Relaxed structures from a DFT study of Ti on Mo's site at the 1/2⟨111⟩ 71° mixed dislocation in Mo (Im-3m)

They can include metastable forms and reference structures, such as a clean host or a free molecule. Learned potentials proposed many of the starting structures, and made any amorphous part.

The defect in the dipole's cell (Mo608Ti), relaxed in PBEsol with the first 420 atoms held:
609
Lattice="37.2058 0 -0.4518 1.2365 31.0146 0.4354 0 0 8.1315" pbc="T T T"
Mo 25.064 1.937 -0.149
Mo 32.927 1.933 -0.083
Mo 28.993 4.07 -0.117
Mo 36.82 4.25 -0.085
Mo 21.181 4.267 -0.144
Mo 25.13 6.333 -0.12
Mo 32.86 6.316 -0.112
Mo 17.371 6.608 -0.111
Mo 21.357 8.67 -0.1
Mo 13.905 9.036 0.001
Mo 17.725 11.089 -0.047
Mo 14.124 13.567 0.037
Mo 17.855 15.637 0.018
Mo 10.41 11.468 0.111
Mo 10.399 15.875 0.106
Mo 22.092 26.64 0.133
Mo 6.924 9.01 0.228
Mo 6.688 13.537 0.182
Mo 26.207 28.594 0.22
Mo 22.271 30.952 0.219
Mo 3.434 6.584 0.337
Mo 3.089 11.046 0.273
Mo 30.23 30.675 0.32
Mo 3.693 2.279 0.429
Mo 7.634 4.643 0.438
Mo 34.261 28.602 0.422
Mo 38.205 30.953 0.424
Mo 7.77 0.3 0.521
Mo 15.705 0.194 0.643
Mo 11.747 2.535 0.604
Mo 19.779 2.158 0.719
Mo 15.888 4.507 0.737
Mo 11.963 6.821 0.708
Mo 27.685 1.873 0.775
Mo 35.569 2.031 0.842
Mo 31.592 4.093 0.797
Mo 23.794 4.17 0.767
Mo 27.705 6.286 0.785
Mo 35.445 6.386 0.794
Mo 19.969 6.503 0.786
Mo 23.896 8.584 0.795
Mo 16.336 8.886 0.841
Mo 20.198 10.967 0.831
Mo 16.582 13.432 0.902
Mo 20.321 15.509 0.894
Mo 5.072 28.987 0.946
Mo 9.275 9.206 1.041
Mo 12.848 11.391 0.952
Mo 9.16 13.642 1.036
Mo 12.898 15.846 0.98
Mo 16.654 17.957 0.961
Mo 9.136 18.08 1.014
Mo 20.443 20.052 0.958
Mo 5.331 20.204 1.024
Mo 12.914 20.298 0.997
Mo 16.745 22.435 0.993
Mo 9.094 22.517 1.004
Mo 20.672 24.516 1.003
Mo 5.196 24.632 0.994
Mo 12.935 24.733 1.003
Mo 1.182 26.657 0.961
Mo 16.847 26.849 1.021
Mo 9.049 26.926 0.991
Mo 12.955 29.146 1.013
Mo 5.542 11.198 1.137
Mo 5.418 15.718 1.07
Mo 24.753 26.512 1.052
Mo 20.862 28.861 1.069
Mo 24.936 30.825 1.146
Mo 6.079 6.699 1.244
Mo 1.978 8.735 1.219
Mo 28.894 28.484 1.185
Mo 2.253 4.361 1.279
Mo 32.871 30.719 1.268
Mo 2.436 0.066 1.365
Mo 6.379 2.417 1.367
Mo 36.948 28.74 1.36
Mo 10.411 0.344 1.469
Mo 10.405 4.759 1.465
Mo 18.37 0.067 1.57
Mo 22.428 2.039 1.639
Mo 14.434 2.425 1.569
Mo 30.302 1.872 1.702
Mo 26.396 4.1 1.68
Mo 34.199 4.157 1.712
Mo 18.549 4.379 1.656
Mo 30.28 6.28 1.691
Mo 22.553 6.41 1.687
Mo 14.726 6.717 1.691
Mo 18.83 8.77 1.719
Mo 22.694 10.862 1.719
Mo 15.277 11.234 1.798
Mo 19.039 13.299 1.776
Mo 19.135 17.845 1.843
Mo 11.562 9.219 1.891
Mo 11.65 13.653 1.893
Mo 7.902 15.827 1.942
Mo 15.384 15.757 1.855
Mo 11.649 18.09 1.903
Mo 15.437 20.244 1.889
Mo 7.852 20.278 1.916
Mo 19.283 22.349 1.888
Mo 3.993 22.384 1.915
Mo 11.648 22.529 1.905
Mo 7.78 24.703 1.9
Mo 15.511 24.686 1.909
Mo 3.821 26.769 1.873
Mo 19.46 26.752 1.932
Mo 11.648 26.949 1.905
Mo 7.714 29.086 1.871
Mo 15.577 29.082 1.937
Mo 7.973 11.368 1.982
Mo 23.527 28.731 1.992
Mo 0.83 6.478 2.149
Mo 4.482 8.855 2.097
Mo 27.591 30.718 2.084
Mo 1.02 2.149 2.216
Mo 4.919 4.491 2.198
Mo 8.834 6.815 2.218
Mo 31.571 28.487 2.169
Mo 35.532 30.827 2.206
Mo 5.109 0.192 2.293
Mo 9.07 2.532 2.331
Mo 13.05 0.301 2.416
Mo 17.114 2.289 2.507
Mo 13.177 4.653 2.495
Mo 25.064 1.937 2.562
Mo 32.927 1.933 2.628
Mo 28.993 4.07 2.593
Mo 36.82 4.25 2.625
Mo 21.181 4.267 2.567
Mo 25.13 6.333 2.59
Mo 32.86 6.316 2.599
Mo 17.371 6.608 2.6
Mo 21.357 8.67 2.61
Mo 13.905 9.036 2.712
Mo 17.725 11.089 2.663
Mo 14.124 13.567 2.748
Mo 17.855 15.637 2.729
Mo 2.414 28.87 2.735
Mo 10.41 11.467 2.822
Mo 10.399 15.875 2.816
Mo 6.629 18.014 2.839
Mo 14.158 18.044 2.789
Mo 17.947 20.157 2.78
Mo 10.383 20.311 2.812
Mo 6.541 22.465 2.813
Mo 14.199 22.5 2.805
Mo 2.604 24.541 2.802
Mo 18.088 24.609 2.811
Mo 10.36 24.739 2.807
Mo 22.092 26.64 2.843
Mo 6.441 26.862 2.786
Mo 14.244 26.919 2.819
Mo 10.339 29.147 2.796
Mo 6.924 9.01 2.939
Mo 6.688 13.537 2.893
Mo 26.207 28.594 2.931
Mo 18.212 28.98 2.86
Mo 22.271 30.952 2.93
Mo 3.434 6.584 3.047
Mo 3.089 11.046 2.983
Mo 30.23 30.675 3.031
Mo 3.693 2.279 3.139
Mo 7.634 4.643 3.148
Mo 34.261 28.602 3.132
Mo 38.205 30.953 3.135
Mo 7.77 0.3 3.232
Mo 11.747 2.535 3.315
Mo 15.705 0.194 3.353
Mo 19.779 2.158 3.43
Mo 15.888 4.507 3.448
Mo 11.963 6.821 3.419
Mo 27.685 1.873 3.485
Mo 31.592 4.093 3.508
Mo 23.794 4.17 3.477
Mo 27.705 6.286 3.495
Mo 35.445 6.386 3.505
Mo 19.969 6.503 3.497
Mo 23.896 8.584 3.505
Mo 20.198 10.967 3.542
Mo 35.569 2.031 3.553
Mo 16.336 8.886 3.552
Mo 16.582 13.432 3.612
Mo 20.321 15.509 3.605
Mo 12.848 11.391 3.662
Mo 9.16 13.642 3.746
Mo 12.898 15.846 3.691
Mo 16.654 17.957 3.672
Mo 9.136 18.08 3.725
Mo 20.443 20.052 3.668
Mo 5.331 20.204 3.735
Mo 12.914 20.298 3.707
Mo 16.745 22.435 3.704
Mo 9.094 22.517 3.714
Mo 20.672 24.516 3.713
Mo 5.196 24.632 3.704
Mo 12.935 24.733 3.714
Mo 1.182 26.657 3.671
Mo 16.847 26.849 3.732
Mo 9.049 26.926 3.701
Mo 5.072 28.987 3.657
Mo 12.955 29.146 3.724
Mo 9.274 9.205 3.752
Mo 5.542 11.198 3.848
Mo 5.418 15.718 3.78
Mo 24.753 26.512 3.762
Mo 20.862 28.861 3.78
Mo 1.978 8.735 3.929
Mo 28.894 28.484 3.895
Mo 24.936 30.825 3.857
Mo 2.253 4.361 3.99
Mo 6.079 6.699 3.954
Mo 32.871 30.719 3.978
Mo 2.436 0.066 4.075
Mo 6.379 2.417 4.078
Mo 36.948 28.74 4.071
Mo 10.411 0.344 4.179
Mo 10.405 4.759 4.176
Mo 18.37 0.067 4.28
Mo 22.428 2.039 4.349
Mo 14.434 2.425 4.279
Mo 30.302 1.872 4.413
Mo 26.396 4.1 4.39
Mo 34.199 4.157 4.423
Mo 18.549 4.379 4.367
Mo 30.28 6.28 4.402
Mo 22.553 6.41 4.398
Mo 14.726 6.717 4.402
Mo 18.83 8.77 4.429
Mo 22.694 10.862 4.429
Mo 15.277 11.234 4.509
Mo 19.039 13.299 4.487
Mo 11.562 9.219 4.602
Mo 11.65 13.653 4.603
Mo 15.384 15.757 4.565
Mo 19.135 17.845 4.553
Mo 11.649 18.09 4.613
Mo 15.437 20.244 4.6
Mo 7.852 20.278 4.627
Mo 19.283 22.349 4.599
Mo 3.993 22.384 4.626
Mo 11.648 22.529 4.616
Mo 7.78 24.703 4.61
Mo 15.511 24.686 4.619
Mo 3.821 26.769 4.584
Mo 19.46 26.752 4.642
Mo 11.648 26.949 4.616
Mo 7.714 29.086 4.581
Mo 15.577 29.082 4.647
Mo 7.973 11.368 4.693
Mo 7.902 15.827 4.653
Mo 23.527 28.731 4.703
Mo 4.482 8.855 4.808
Mo 27.591 30.718 4.794
Mo 1.02 2.149 4.926
Mo 4.919 4.491 4.909
Mo 0.83 6.478 4.86
Mo 8.834 6.815 4.928
Mo 31.571 28.487 4.879
Mo 35.532 30.827 4.917
Mo 5.109 0.192 5.004
Mo 9.07 2.532 5.041
Mo 13.05 0.301 5.126
Mo 17.114 2.289 5.218
Mo 13.177 4.653 5.205
Mo 25.064 1.937 5.272
Mo 32.927 1.933 5.338
Mo 28.993 4.07 5.304
Mo 36.82 4.25 5.336
Mo 21.181 4.267 5.277
Mo 25.13 6.333 5.301
Mo 32.86 6.316 5.309
Mo 17.371 6.608 5.31
Mo 21.357 8.67 5.321
Mo 13.905 9.036 5.422
Mo 17.725 11.089 5.374
Mo 17.855 15.637 5.439
Mo 2.414 28.87 5.445
Mo 10.41 11.467 5.532
Mo 14.124 13.567 5.459
Mo 10.399 15.875 5.527
Mo 14.158 18.044 5.5
Mo 17.947 20.157 5.49
Mo 10.383 20.311 5.522
Mo 6.541 22.465 5.524
Mo 14.199 22.5 5.516
Mo 2.604 24.541 5.512
Mo 18.088 24.609 5.522
Mo 10.36 24.739 5.518
Mo 6.441 26.862 5.497
Mo 14.244 26.919 5.529
Mo 10.339 29.147 5.507
Mo 6.924 9.01 5.649
Mo 6.688 13.537 5.603
Mo 6.629 18.014 5.55
Mo 22.092 26.64 5.554
Mo 26.207 28.594 5.641
Mo 18.212 28.98 5.57
Mo 22.271 30.952 5.64
Mo 3.089 11.046 5.694
Mo 30.23 30.675 5.741
Mo 3.693 2.279 5.85
Mo 3.434 6.584 5.758
Mo 34.261 28.602 5.843
Mo 38.205 30.953 5.845
Mo 7.77 0.3 5.942
Mo 7.634 4.642 5.859
Mo 11.747 2.535 6.025
Mo 15.705 0.194 6.064
Mo 19.779 2.158 6.14
Mo 11.963 6.821 6.129
Mo 27.685 1.873 6.196
Mo 31.592 4.093 6.218
Mo 23.794 4.17 6.188
Mo 15.888 4.507 6.158
Mo 27.705 6.286 6.206
Mo 35.445 6.386 6.215
Mo 19.969 6.503 6.207
Mo 23.896 8.584 6.216
Mo 35.569 2.031 6.263
Mo 16.336 8.886 6.262
Mo 20.198 10.967 6.252
Mo 16.582 13.432 6.323
Mo 20.321 15.509 6.315
Mo 12.848 11.39 6.373
Mo 12.898 15.846 6.401
Mo 16.654 17.957 6.382
Mo 9.136 18.08 6.435
Mo 20.443 20.052 6.379
Mo 5.331 20.204 6.445
Mo 12.914 20.298 6.418
Mo 16.745 22.435 6.415
Mo 9.094 22.517 6.425
Mo 20.672 24.516 6.424
Mo 5.196 24.632 6.415
Mo 12.935 24.733 6.424
Mo 1.182 26.657 6.382
Mo 16.847 26.849 6.442
Mo 9.049 26.926 6.412
Mo 5.072 28.987 6.367
Mo 12.955 29.146 6.434
Mo 9.274 9.206 6.463
Mo 9.16 13.642 6.457
Mo 5.418 15.718 6.491
Mo 24.753 26.512 6.473
Mo 20.862 28.861 6.49
Mo 1.978 8.735 6.64
Mo 5.542 11.198 6.558
Mo 28.894 28.484 6.606
Mo 24.936 30.826 6.567
Mo 2.253 4.361 6.7
Mo 6.079 6.699 6.665
Mo 32.871 30.719 6.689
Mo 2.436 0.066 6.786
Mo 6.379 2.417 6.789
Mo 36.948 28.74 6.781
Mo 10.411 0.344 6.89
Mo 10.405 4.758 6.887
Mo 18.37 0.067 6.991
Mo 14.434 2.425 6.99
Mo 30.302 1.872 7.124
Mo 22.428 2.039 7.06
Mo 26.396 4.1 7.101
Mo 34.199 4.157 7.134
Mo 18.549 4.379 7.078
Mo 30.28 6.28 7.113
Mo 22.553 6.41 7.109
Mo 14.726 6.717 7.113
Mo 18.83 8.77 7.14
Mo 22.694 10.862 7.14
Mo 15.277 11.234 7.22
Mo 19.039 13.299 7.198
Mo 11.562 9.219 7.313
Mo 11.65 13.653 7.314
Mo 15.384 15.757 7.276
Mo 19.135 17.845 7.264
Mo 11.649 18.09 7.324
Mo 15.437 20.244 7.311
Mo 7.852 20.278 7.338
Mo 19.283 22.349 7.31
Mo 3.993 22.384 7.337
Mo 11.648 22.529 7.327
Mo 7.78 24.703 7.321
Mo 15.511 24.686 7.33
Mo 3.821 26.769 7.295
Mo 11.648 26.949 7.327
Mo 7.714 29.086 7.292
Mo 7.973 11.368 7.404
Mo 7.902 15.827 7.364
Mo 19.46 26.752 7.353
Mo 23.527 28.731 7.413
Mo 15.577 29.082 7.358
Mo 4.482 8.855 7.519
Mo 27.591 30.718 7.504
Mo 1.02 2.149 7.637
Mo 4.919 4.491 7.62
Mo 0.83 6.478 7.571
Mo 8.834 6.815 7.639
Mo 31.571 28.487 7.589
Mo 35.532 30.827 7.627
Mo 5.109 0.192 7.715
Mo 13.05 0.301 7.837
Mo 9.07 2.532 7.752
Mo 17.114 2.289 7.929
Mo 13.177 4.653 7.916
Mo 14.158 18.044 8.211
Mo 17.947 20.157 8.201
Mo 10.383 20.311 8.233
Mo 6.541 22.465 8.235
Mo 14.199 22.5 8.227
Mo 2.604 24.541 8.223
Mo 18.088 24.609 8.233
Mo 10.36 24.739 8.229
Mo 6.441 26.862 8.208
Mo 14.244 26.919 8.24
Mo 2.414 28.87 8.156
Mo 10.339 29.147 8.218
Mo 6.629 18.014 8.261
Mo 18.212 28.98 8.281
Mo 36.5 13.113 -0.17
Mo 32.739 15.19 -0.158
Mo 28.992 8.49 -0.117
Mo 36.647 8.634 -0.127
Mo 32.788 10.743 -0.128
Mo 25.204 10.776 -0.1
Mo 28.992 12.929 -0.117
Mo 21.506 13.174 -0.055
Mo 25.259 15.263 -0.066
Mo 21.602 17.72 0.013
Mo 25.366 19.783 -0.008
Mo 21.811 22.248 0.07
Mo 25.914 24.301 0.098
Mo 2.949 15.582 0.201
Mo 30.236 26.258 0.323
Mo 34.564 24.317 0.544
Mo 35.219 15.303 0.718
Mo 35.097 19.821 0.65
Mo 31.365 21.817 0.746
Mo 31.546 8.502 0.784
Mo 27.728 10.722 0.792
Mo 35.308 10.817 0.764
Mo 31.504 12.939 0.774
Mo 23.987 13.062 0.827
Mo 27.744 15.173 0.809
Ti 31.48 17.373 0.753
Mo 27.795 19.627 0.839
Mo 24.062 17.586 0.887
Mo 24.305 22.132 0.948
Mo 1.457 22.283 1.022
Mo 1.661 17.776 1.082
Mo 28.676 24.192 1.082
Mo 1.77 13.243 1.158
Mo 33.009 26.377 1.35
Mo 37.549 19.971 1.515
Mo 37.207 24.434 1.451
Mo 37.687 15.439 1.588
Mo 33.952 17.484 1.608
Mo 33.715 22.011 1.561
Mo 26.441 8.519 1.694
Mo 34.1 8.554 1.686
Mo 30.258 10.709 1.687
Mo 26.485 12.976 1.71
Mo 34.011 13.006 1.662
Mo 30.239 15.141 1.686
Mo 30.232 19.555 1.681
Mo 22.786 15.382 1.77
Mo 26.519 17.452 1.755
Mo 22.916 19.929 1.836
Mo 26.737 21.98 1.788
Mo 23.27 24.41 1.9
Mo 4.23 13.387 2.03
Mo 4.139 17.908 1.959
Mo 27.464 26.365 2.005
Mo 0.608 10.919 2.105
Mo 31.812 24.206 2.282
Mo 35.723 26.527 2.301
Mo 36.159 22.164 2.401
Mo 36.502 13.111 2.54
Mo 36.401 17.631 2.464
Mo 32.662 19.645 2.512
Mo 28.992 8.49 2.594
Mo 36.647 8.635 2.583
Mo 32.788 10.741 2.583
Mo 25.204 10.776 2.61
Mo 28.995 12.935 2.594
Mo 32.732 15.2 2.554
Mo 25.257 15.262 2.645
Mo 29.002 17.366 2.605
Mo 29.079 21.788 2.607
Mo 21.506 13.174 2.656
Mo 21.603 17.72 2.723
Mo 25.364 19.784 2.702
Mo 2.826 20.1 2.845
Mo 21.81 22.249 2.781
Mo 25.914 24.3 2.808
Mo 2.949 15.581 2.91
Mo 30.236 26.258 3.033
Mo 34.564 24.32 3.255
Mo 35.219 15.3 3.429
Mo 35.095 19.823 3.36
Mo 31.546 8.502 3.495
Mo 27.726 10.719 3.503
Mo 35.309 10.815 3.475
Mo 31.507 12.937 3.487
Mo 23.988 13.062 3.538
Mo 27.741 15.174 3.52
Mo 31.48 17.375 3.477
Mo 31.366 21.822 3.459
Mo 24.06 17.586 3.598
Mo 27.79 19.626 3.551
Mo 24.305 22.131 3.659
Mo 1.457 22.283 3.732
Mo 1.665 17.777 3.792
Mo 28.677 24.196 3.791
Mo 1.77 13.243 3.869
Mo 33.01 26.378 4.061
Mo 37.55 19.972 4.224
Mo 37.208 24.435 4.162
Mo 37.689 15.439 4.297
Mo 33.955 17.484 4.316
Mo 33.716 22.009 4.27
Mo 26.442 8.519 4.404
Mo 34.1 8.553 4.396
Mo 30.257 10.709 4.396
Mo 26.484 12.975 4.419
Mo 34.011 13.005 4.372
Mo 30.239 15.141 4.394
Mo 30.23 19.556 4.389
Mo 22.786 15.381 4.48
Mo 26.519 17.451 4.464
Mo 22.915 19.929 4.546
Mo 26.736 21.981 4.498
Mo 23.27 24.411 4.61
Mo 4.23 13.387 4.741
Mo 4.136 17.908 4.669
Mo 27.465 26.365 4.715
Mo 0.609 10.919 4.815
Mo 31.812 24.207 4.993
Mo 35.723 26.528 5.012
Mo 36.158 22.162 5.112
Mo 36.408 17.633 5.176
Mo 32.668 19.656 5.224
Mo 28.992 8.489 5.305
Mo 36.647 8.635 5.294
Mo 32.789 10.742 5.295
Mo 25.203 10.775 5.321
Mo 28.991 12.929 5.305
Mo 36.501 13.112 5.252
Mo 32.739 15.19 5.266
Mo 28.989 17.366 5.318
Mo 29.076 21.797 5.319
Mo 21.506 13.174 5.367
Mo 25.258 15.263 5.356
Mo 21.603 17.72 5.434
Mo 25.365 19.783 5.415
Mo 21.81 22.249 5.492
Mo 25.914 24.301 5.519
Mo 2.95 15.581 5.622
Mo 2.827 20.1 5.557
Mo 30.237 26.259 5.745
Mo 34.564 24.32 5.965
Mo 35.222 15.303 6.138
Mo 35.1 19.821 6.068
Mo 31.546 8.503 6.205
Mo 27.727 10.72 6.213
Mo 35.31 10.814 6.185
Mo 31.502 12.938 6.194
Mo 23.987 13.063 6.248
Mo 27.744 15.171 6.229
Mo 31.48 17.376 6.16
Mo 31.362 21.819 6.164
Mo 24.059 17.586 6.308
Mo 27.796 19.629 6.26
Mo 24.305 22.131 6.369
Mo 1.457 22.283 6.442
Mo 1.663 17.776 6.503
Mo 28.677 24.198 6.502
Mo 1.769 13.243 6.579
Mo 33.009 26.377 6.772
Mo 37.551 19.973 6.936
Mo 37.208 24.434 6.873
Mo 37.69 15.438 7.009
Mo 33.941 17.484 7.03
Mo 33.714 22.003 6.982
Mo 26.442 8.52 7.115
Mo 34.099 8.554 7.107
Mo 30.257 10.707 7.108
Mo 26.483 12.975 7.131
Mo 34.007 13.011 7.083
Mo 30.246 15.152 7.107
Mo 30.238 19.546 7.103
Mo 22.786 15.382 7.191
Mo 26.524 17.45 7.176
Mo 26.736 21.982 7.21
Mo 22.916 19.929 7.258
Mo 23.27 24.41 7.321
Mo 4.137 17.908 7.38
Mo 27.465 26.364 7.427
Mo 0.608 10.919 7.526
Mo 4.23 13.387 7.451
Mo 31.813 24.204 7.704
Mo 35.723 26.529 7.722
Mo 36.158 22.163 7.822
Mo 36.407 17.632 7.886
Mo 32.669 19.657 7.932
Mo 28.991 17.366 8.026
Mo 29.079 21.801 8.027
Mo 2.826 20.099 8.267
